Relaxed structures: amorphous Si61Y39 oxynitride with 31% N

A learned potential made each cell by melting and quenching, and DFT then relaxed it at 0 K.

A cell of the glass, with its volume free (N19O42Si24Y15), relaxed in r2SCAN+rVV10:
100
Lattice="10.9197 0 0 0 10.9197 0 0 0 10.9197" pbc="T T T"
O 5.165 5.744 0.06
Si 5.063 9.279 0.216
O 3.419 3.404 0.419
Si 2.392 4.584 0.392
N 1.215 8.99 0.409
O 7.819 6.496 0.598
N 8.406 9.192 0.654
Si 2.25 10.284 0.655
Si 8.948 7.624 0.866
Si 6.561 1.319 0.959
O 0.937 4.181 1.03
N 5.877 10.518 1.105
Y 6.894 4.548 1.305
O 2.857 5.968 1.261
Si 4.483 6.533 1.367
N 4.616 8.177 1.378
O 10.306 1.974 1.686
Y 0.841 7.246 1.701
Si 7.429 9.889 1.778
N 6.038 2.58 1.912
N 7.85 0.636 2.026
Si 0.483 3.094 2.135
N 2.546 10.429 2.302
O 9.6 7.339 2.363
Si 9.322 1.109 2.69
N 5.287 5.838 2.683
O 1.699 2.329 2.842
O 7.152 8.959 3.073
Y 4.668 9.902 3.06
O 10.642 4.078 3.187
O 9.955 10.757 3.364
O 8.005 4.709 3.451
O 0.821 8.551 3.515
O 3.486 4.002 3.628
Si 1.713 9.905 3.658
O 4.087 1.342 3.793
O 8.825 2.254 3.861
Si 2.943 2.5 3.858
Si 4.287 5.347 3.95
Y 6.375 1.872 3.952
Si 9.258 3.844 3.979
Y 9.526 8.776 4.077
O 3.132 6.538 4.247
Y 6.927 6.652 4.247
O 3.065 9.29 4.487
O 5.153 8.112 4.823
O 1.165 10.877 4.866
Si 3.525 7.852 5.121
O 5.652 10.628 5.08
O 5.28 5.35 5.227
O 10.008 6.725 5.231
O 2.425 2.467 5.421
O 9.742 4.112 5.534
N 7.695 8.683 5.615
O 5.54 2.533 5.838
Si 6.101 9.21 5.816
O 7.718 5.655 6.105
Y 4.051 1.027 6.191
Si 9.311 5.602 6.162
N 10.27 9.363 6.331
Si 0.357 10.776 6.325
O 2.808 7.882 6.535
Y 0.941 3.328 6.74
N 10.51 1.355 6.849
Y 0.661 7.339 6.851
Si 8.623 9.417 6.862
Y 6.184 4.231 6.985
O 1.94 5.331 7.225
N 5.445 8.874 7.316
N 8.092 0.005 7.371
O 1.595 10.596 7.415
Si 8.893 1.473 7.485
O 10.031 5.713 7.61
N 7.921 2.871 7.767
O 4.061 0.465 8.211
O 8.092 8.475 8.27
Y 3.29 9.255 8.33
Si 6.445 8.067 8.399
O 1.874 2.547 8.471
Si 2.897 5.341 8.522
N 4.381 4.401 8.599
N 6.487 6.379 8.633
O 1.173 8.116 8.762
O 3.741 6.786 8.944
Y 0.527 0.89 9.123
O 9.29 1.52 9.302
Si 5.079 5.819 9.336
Si 7.914 2.615 9.518
Y 8.688 5.843 9.496
O 10.317 9.904 9.502
Y 3.711 2.073 9.65
Y 8.116 10.421 9.685
O 1.96 5.129 9.844
O 5.979 8.847 9.841
Si 0.217 8.574 10.025
N 6.805 1.459 10.202
N 8.124 3.978 10.433
O 3.648 9.911 10.574
O 1.969 0.759 10.741
N 10.22 7.264 10.663

A cell of the glass, with its volume free (N19O42Si24Y15), relaxed in r2SCAN+rVV10:
100
Lattice="10.927 0 0 0 10.927 0 0 0 10.927" pbc="T T T"
O 8.065 7.526 0.009
N 7.897 2.593 0.115
N 4.515 1.255 0.176
Si 3.88 8.173 0.222
N 10.564 8.722 0.348
O 9.205 0.157 0.43
Si 6.741 8.363 0.418
N 2.445 3.481 0.483
N 3.141 6.666 0.507
Si 10.643 10.368 0.65
O 9.523 4.696 0.997
Si 3.776 2.503 1.085
Si 8.416 1.402 1.181
O 4.008 9.381 1.268
N 4.846 3.937 1.381
O 0.606 6.427 1.476
O 7.162 0.812 1.959
O 6.652 8.633 1.987
O 9.645 2.045 2.066
Si 10.354 5.472 2.13
O 0.351 10.502 2.145
Y 2.474 5.224 2.18
Y 5.334 10.779 2.264
N 3.46 1.628 2.561
Si 5.747 4.014 2.772
O 9.405 6.527 2.937
Y 10.798 8.338 2.943
O 0.4 4.662 3.179
O 6.445 5.363 3.276
O 3.554 6.549 3.531
Y 7.456 7.335 3.547
O 1.952 8.817 3.499
Y 1.943 0.226 3.646
Si 9.872 1.9 3.633
Si 3.852 2.455 4.027
O 8.877 8.98 4.002
O 4.426 9.083 3.989
O 9.122 0.579 4.101
N 5.504 3.012 4.076
Si 3.2 7.981 4.102
O 0.49 1.814 4.151
O 2.911 3.804 4.176
O 9.226 3.237 4.304
Si 8.277 10.306 4.729
N 6.59 10.466 4.651
N 3.591 1.201 5.123
Y 0.91 3.834 5.141
Si 5.491 9.308 5.265
N 6.221 7.766 5.526
O 0.194 8.129 5.457
Y 5.721 5.018 5.62
O 2.848 7.664 5.735
Si 8.73 3.389 5.867
O 7.812 4.727 5.993
Y 5.9 1.258 6.115
Si 1.305 7.369 6.349
O 8.818 10.358 6.337
N 7.991 2.032 6.447
O 1.773 10.678 6.396
Si 3.327 0.258 6.511
N 4.535 9.95 6.518
O 10.147 3.711 6.623
N 1.058 5.734 6.678
O 5.119 3.281 6.751
O 8.411 7.197 7.135
Si 6.849 7.426 7.099
Y 10.857 9.744 7.14
O 2.617 3.698 7.301
Si 8.601 0.82 7.41
O 5.754 6.289 7.597
Si 3.964 2.872 7.821
Y 9.564 5.534 7.791
Y 4.025 8.085 7.816
O 1.36 8.156 7.804
N 3.87 1.18 7.897
Si 2.032 5.104 7.9
N 10.123 0.795 8.146
O 6.443 8.651 8.166
N 7.209 0.396 8.334
O 3.177 6.06 8.531
Si 7.326 9.785 8.971
O 8.877 9.202 9.09
O 1.599 2.044 9.188
O 4.589 3.468 9.211
O 1.169 4.761 9.289
Si 0.02 1.431 9.424
O 8.587 4.549 9.383
O 10.212 6.937 9.4
N 3.201 8.85 9.729
Y 6.182 1.925 9.828
Y 3.018 0.192 9.916
Si 1.287 3.358 10.219
Y 1.361 7.282 10.175
Si 9.422 8.083 10.204
N 10.572 2.833 10.335
O 0.665 0.176 10.409
Y 4.571 5.354 10.351
O 6.691 9.77 10.497
Si 9.102 3.71 10.655
O 5.457 7.501 10.794

A cell of the glass, with its volume free (N18O41Si22Y16), relaxed in r2SCAN+rVV10:
97
Lattice="10.9224 0 0 0 10.9224 0 0 0 10.9224" pbc="T T T"
Y 0.802 2.039 0.058
O 7.182 3.327 0.064
N 6.138 5.986 0.136
N 2.052 10.619 0.143
O 10.39 10.74 0.146
O 8.179 1.143 0.437
O 2.161 3.827 0.431
Si 8.782 10.524 0.434
O 4.777 9.256 0.482
O 5.502 1.243 0.594
Si 2.4 5.42 0.742
N 9.363 7.432 0.674
O 1.048 6.369 1.04
O 5.085 3.965 1.448
O 10.304 2.934 1.645
Si 2.194 10.868 1.823
O 1.87 1.532 2.01
N 8.628 9.879 2.012
Y 8.114 2.953 2.117
Si 4.731 9.536 2.083
Si 8.907 8.047 2.156
O 3.015 5.562 2.258
O 3.733 10.817 2.297
Y 5.849 6.185 2.516
Y 3.275 3.211 2.646
O 1.365 9.708 2.614
O 7.491 7.552 2.728
O 6.058 10.09 2.774
Y 1.756 7.522 2.94
N 4.211 8.164 2.908
O 7.744 4.92 3.053
Si 10.758 2.692 3.206
O 10.244 7.975 3.16
Si 7.497 10.587 3.188
O 7.553 1.292 3.299
O 10.563 1.139 3.561
O 1.179 3.461 3.724
Y 10.429 10.037 3.854
N 9.424 3.269 4.22
Si 8.806 4.85 4.298
O 4.221 3.082 4.571
O 10.131 5.745 4.63
Si 4.313 8.03 4.61
O 4.963 6.508 4.754
N 8.011 10.181 4.77
N 2.597 7.926 5.073
Y 8.566 1.509 5.566
O 7.833 5.067 5.648
O 0.625 10.076 5.657
N 5.298 9.015 5.797
Y 0.377 3.642 5.865
Si 7.062 9.283 5.87
O 7.636 7.752 5.983
Si 3.911 3.131 6.134
Si 1.739 9.002 6.16
O 10.534 1.741 6.442
Y 9.58 6.891 6.436
O 2.358 2.691 6.477
Y 5.949 6.465 6.731
O 4.049 4.632 6.817
Y 2.597 6.344 6.802
N 2.845 9.971 6.981
N 0.797 7.854 7.109
O 4.784 2.179 7.176
N 7.385 2.844 7.177
Si 8.125 4.33 7.167
Y 1.441 0.818 7.345
N 9.774 4.631 7.317
Si 4.278 9.145 7.321
O 7.416 10.003 7.346
N 4.151 7.452 7.743
O 1.331 4.894 7.873
O 7.364 5.423 8.098
Si 6.016 2.647 8.188
N 9.312 8.248 8.326
Si 0.033 8.543 8.469
Si 7.886 9.093 8.639
Si 10.799 4.582 8.692
O 4.878 9.777 8.694
O 0.435 10.211 8.739
O 6.795 7.907 8.933
Y 3.003 3.76 9.017
O 6.467 1.343 9.144
O 0.166 3.074 9.228
O 2.548 1.663 9.273
N 5.231 3.683 9.374
N 10.343 5.675 9.844
Y 8.088 6.4 9.987
Y 4.8 7.59 9.957
Y 4.144 0.255 10.111
N 0.637 8.222 10.079
O 8.03 9.922 10.057
O 3.194 5.938 10.36
Si 0.743 9.888 10.38
Si 6.769 1.716 10.697
Si 5.756 4.341 10.892
Si 10.788 6.897 10.889
